Relaxed structures: Fm-3m NaBr(100) on F-43m InAs(100)

2 cells of NaBr(100) on 2 of InAs(100), with [010] along [001]; the film is strained by +3.4% and +3.4% in the plane and −1.1% along its normal. The learned potential PET-MAD placed the film on the substrate, for up to three pairs of terminations. DFT then relaxed up to 6 Å on each side of the interface, with the rest of the substrate held and the rest of the film rigid, and the same atoms of each slab alone.

The interface (16 As, 14 Br, 16 In and 14 Na atoms), relaxed in r2SCAN+rVV10:
60
Lattice="4.3047 4.3047 0 -4.3047 4.3047 0 0 0 56" pbc="T T F"
In -4.298 4.301 6.997
As -1.806 4.308 7.123
As 1.816 4.307 7.122
In -2.152 2.154 8.722
In 2.153 2.156 8.723
As 0 2.145 10.258
As 0 6.464 10.259
In 0 0 11.768
In 0 4.305 11.768
As -2.152 4.305 13.29
As 2.152 4.305 13.29
In -2.152 2.152 14.812
In 2.152 2.152 14.812
As 0 2.152 16.334
As 0 6.457 16.334
In 0 0 17.856
In 0 4.305 17.856
As -2.152 4.305 19.378
As 2.152 4.305 19.378
In -2.152 2.152 20.899
In 2.152 2.152 20.899
As 0 2.152 22.421
As 0 6.457 22.421
In 0 0 23.943
In 0 4.305 23.943
As -2.144 4.302 25.458
As 2.144 4.303 25.457
In -2.153 6.454 26.984
In 2.151 6.454 26.984
As -0.001 1.822 28.555
As -0.001 6.782 28.556
In -0.003 4.301 28.985
Na 0.007 1.919 31.523
Br -1.984 4.3 31.48
Br 1.994 4.301 31.48
Na 0.004 6.675 31.524
Br 0.006 2.098 34.416
Na -2.084 4.304 34.394
Na 2.096 4.303 34.392
Br 0.005 6.509 34.417
Na 0.005 2.151 37.32
Br -2.147 4.303 37.32
Br 2.158 4.303 37.32
Na 0.005 6.455 37.32
Br 0.005 2.151 40.231
Na -2.147 4.303 40.231
Na 2.158 4.303 40.231
Br 0.005 6.455 40.231
Na 0.005 2.151 43.143
Br -2.147 4.303 43.143
Br 2.158 4.303 43.143
Na 0.005 6.455 43.143
Br 0.003 2.147 46.043
Br 0.003 6.451 46.043
Na -2.136 4.307 46.08
Na 2.169 4.307 46.08
Na 0.008 2.148 48.91
Na 0.009 6.453 48.91
Br -2.146 4.298 49.027
Br 2.158 4.298 49.027

The strained slab of Fm-3m NaBr(100) alone (14 Br and 14 Na atoms), relaxed in r2SCAN+rVV10:
28
Lattice="4.3047 4.3047 0 -4.3047 4.3047 0 0 0 30.72" pbc="T T F"
Br -2.149 4.29 6.568
Br 2.158 4.291 6.562
Na 0.014 2.14 6.685
Na 0.018 6.452 6.679
Br 0 2.146 9.546
Na -2.149 4.291 9.508
Na 2.149 4.296 9.503
Br 0 6.448 9.544
Na 0.005 2.149 12.45
Br -2.148 4.302 12.45
Br 2.157 4.302 12.45
Na 0.005 6.454 12.45
Br 0.005 2.149 15.362
Na -2.148 4.302 15.362
Na 2.157 4.302 15.362
Br 0.005 6.454 15.362
Na 0.005 2.149 18.274
Br -2.148 4.302 18.274
Br 2.157 4.302 18.274
Na 0.005 6.454 18.274
Br 0.002 2.145 21.173
Na -2.137 4.305 21.211
Na 2.168 4.305 21.211
Br 0.002 6.45 21.173
Na 0.008 2.147 24.041
Na 0.008 6.451 24.041
Br -2.147 4.296 24.158
Br 2.158 4.296 24.158

The interface (16 As, 14 Br, 16 In and 14 Na atoms), relaxed in r2SCAN+rVV10:
60
Lattice="4.3047 4.3047 0 -4.3047 4.3047 0 0 0 60.48" pbc="T T F"
As 2.148 4.309 7.656
In 2.151 2.656 9.572
In 2.152 5.948 9.586
As 0.004 2.158 11.026
As -0.005 6.462 11.025
In -4.281 4.311 12.573
In -0.024 4.31 12.573
As -2.152 4.305 14.085
As 2.152 4.305 14.085
In -2.152 2.152 15.607
In 2.152 2.152 15.607
As 0 2.152 17.129
As 0 6.457 17.129
In 0 0 18.651
In 0 4.305 18.651
As -2.152 4.305 20.173
As 2.152 4.305 20.173
In -2.152 2.152 21.695
In 2.152 2.152 21.695
As 0 2.152 23.217
As 0 6.457 23.217
In 0 0 24.739
In 0 4.305 24.739
As -2.152 4.305 26.261
As 2.152 4.305 26.261
In 2.151 2.166 27.792
In 2.151 6.445 27.778
As -0.011 2.128 29.324
As 0.008 6.431 29.324
In -3.806 4.272 30.795
In -0.506 4.272 30.795
As -2.157 4.458 32.71
Br -0.107 0.246 35.264
Na 2.146 2.335 35.297
Na -2.163 2.437 35.283
Br 0.099 4.549 35.261
Na -0.014 0.263 38.19
Br -2.152 2.433 38.185
Br 2.153 2.384 38.19
Na 0.027 4.564 38.189
Br -0.001 0.257 41.108
Na -2.154 2.409 41.108
Na 2.151 2.409 41.108
Br -0.001 4.562 41.108
Na -0.001 0.257 44.02
Br -2.154 2.409 44.02
Br 2.151 2.409 44.02
Na -0.001 4.562 44.02
Br -0.001 0.257 46.931
Na -2.154 2.409 46.931
Na 2.151 2.409 46.931
Br -0.001 4.562 46.931
Br -2.156 2.405 49.831
Br 2.148 2.405 49.831
Na 0.01 0.261 49.869
Na 0.01 4.565 49.869
Na -2.15 2.407 52.699
Na 2.154 2.407 52.699
Br 0 0.252 52.816
Br 0 4.556 52.816
